Relaxed surfaces of Pt3Pd2 (I4/mmm)

Miller indices refer to the conventional cell with roughly a = 2.8 Å, c = 19.6 Å. A slab's termination, or an adsorbate's site, needn't be the most stable one. Unless it was free, the lattice is the bulk crystal's, which may come from another functional.

A (105) slab (10 Pd and 15 Pt atoms, net moment 8.3 μB), relaxed in r2SCAN:
25
Lattice="2.7734 0 0 -1.3867 12.0371 0 0 0 23.3547" pbc="T T F"
Pd 1.387 0.801 7.117
Pd 0 7.984 7.106
Pt 0 3.216 7.174
Pt 1.387 5.574 7.167
Pt 1.387 10.4 7.183
Pt 0 1.605 9.425
Pd 0 6.431 9.424
Pt 1.387 8.821 9.418
Pd 0 11.248 9.412
Pt 1.387 4.026 9.47
Pt 0 0.014 11.663
Pt 1.387 2.438 11.691
Pd 0 4.848 11.699
Pt 1.387 7.245 11.677
Pd 0 9.641 11.655
Pt 1.387 0.847 13.93
Pd 0 3.242 13.943
Pt 1.387 5.668 13.937
Pd 0 8.058 13.931
Pt 1.387 10.464 13.885
Pd 0 1.651 16.237
Pt 1.387 4.089 16.171
Pd 0 6.505 16.249
Pt 1.387 8.915 16.188
Pt 0 11.274 16.181

A (103) slab (20 Pd and 30 Pt atoms, net moment 6.3 μB), relaxed in r2SCAN:
50
Lattice="2.7734 0 0 0 21.3659 0 0 0 27.0523" pbc="T T F"
Pt 0 21.094 7.351
Pd 1.387 18.787 7.642
Pd 0 8.164 7.732
Pt 0 16.535 8.216
Pt 1.387 5.901 8.252
Pt 0 3.662 8.67
Pt 1.387 14.274 8.701
Pd 1.387 1.353 9.055
Pd 0 11.969 9.058
Pt 1.387 9.666 9.54
Pt 0 20.228 9.777
Pd 1.387 17.868 10.248
Pd 0 7.311 10.278
Pt 1.387 4.916 10.808
Pt 0 15.552 10.817
Pt 0 2.535 11.214
Pt 1.387 13.193 11.226
Pd 0 10.853 11.634
Pd 1.387 0.22 11.706
Pt 0 19.207 12.232
Pt 1.387 8.553 12.263
Pd 0 6.203 12.801
Pd 1.387 16.847 12.813
Pt 1.387 3.828 13.294
Pt 0 14.508 13.329
Pt 1.387 12.141 13.724
Pt 0 1.455 13.759
Pd 0 9.801 14.239
Pd 1.387 20.445 14.251
Pt 1.387 7.442 14.82
Pt 0 18.095 14.789
Pd 0 5.063 15.346
Pd 1.387 15.796 15.419
Pt 1.387 2.748 15.839
Pt 0 13.456 15.826
Pt 0 0.367 16.244
Pt 1.387 11.097 16.235
Pd 0 8.781 16.805
Pd 1.387 19.338 16.775
Pt 1.387 6.42 17.275
Pt 0 16.983 17.513
Pd 0 3.93 17.997
Pd 1.387 14.68 17.995
Pt 1.387 1.621 18.382
Pt 0 12.375 18.351
Pt 1.387 10.114 18.837
Pt 0 20.748 18.8
Pd 1.387 18.484 19.32
Pd 0 7.862 19.41
Pt 1.387 5.555 19.702

A (107) slab (12 Pd and 18 Pt atoms, net moment 8.5 μB), relaxed in r2SCAN with the first 12 atoms held:
30
Lattice="2.7734 0 0 -1.3867 13.8218 0 0 0 25.7332" pbc="T T F"
Pt 0 13.159 10.696
Pd 0 1.71 11.089
Pt 1.387 4.083 11.482
Pd 0 6.456 11.875
Pt 1.387 8.829 12.268
Pt 0 11.212 12.67
Pd 1.387 13.584 13.063
Pt 1.387 2.136 13.456
Pd 0 4.508 13.849
Pt 1.387 6.881 14.242
Pt 0 9.264 14.644
Pd 1.387 11.637 15.037
Pd 0 5.837 7.271
Pt 1.387 8.139 7.601
Pd 0 10.459 7.897
Pt 1.387 12.79 8.312
Pt 1.387 1.272 8.698
Pd 0 3.604 8.986
Pt 1.387 5.988 9.572
Pd 0 8.427 9.933
Pt 1.387 10.791 10.301
Pt 1.387 0.188 15.419
Pd 0 2.543 15.804
Pt 1.387 4.96 16.125
Pt 0 7.342 16.731
Pd 1.387 9.686 17.064
Pt 0 12.059 17.372
Pd 0 0.57 17.847
Pt 1.387 2.892 18.173
Pt 0 5.197 18.411

A (102) slab (16 Pd and 24 Pt atoms), relaxed in r2SCAN:
40
Lattice="2.7734 0 0 0 20.4461 0 0 0 24.689" pbc="T T F"
Pd 0 7.432 7.329
Pt 1.387 13.427 7.603
Pt 0 19.521 7.795
Pt 1.387 5.267 8.115
Pd 0 11.189 8.154
Pd 1.387 17.285 8.316
Pt 0 3.099 8.749
Pt 1.387 9.054 9.019
Pt 0 15.142 9.174
Pd 1.387 0.851 9.316
Pd 0 6.867 9.989
Pt 1.387 12.827 10.131
Pt 0 18.883 10.289
Pt 1.387 4.603 10.776
Pd 0 10.548 10.886
Pd 1.387 16.591 11.049
Pt 0 2.273 11.341
Pt 1.387 8.362 11.833
Pd 1.387 0 12.04
Pt 0 14.405 11.973
Pd 0 6.085 12.649
Pt 1.387 12.126 12.716
Pt 0 18.169 12.856
Pt 1.387 3.812 13.348
Pd 0 9.94 13.64
Pd 1.387 15.983 13.803
Pt 0 1.482 13.913
Pt 1.387 7.648 14.4
Pt 0 13.704 14.558
Pd 1.387 19.664 14.7
Pd 0 5.233 15.373
Pt 1.387 11.389 15.516
Pt 0 17.477 15.67
Pt 1.387 2.986 15.94
Pd 0 9.246 16.373
Pd 1.387 15.342 16.535
Pt 0 0.818 16.574
Pt 1.387 7.01 16.894
Pt 0 13.104 17.086
Pd 1.387 19.099 17.36
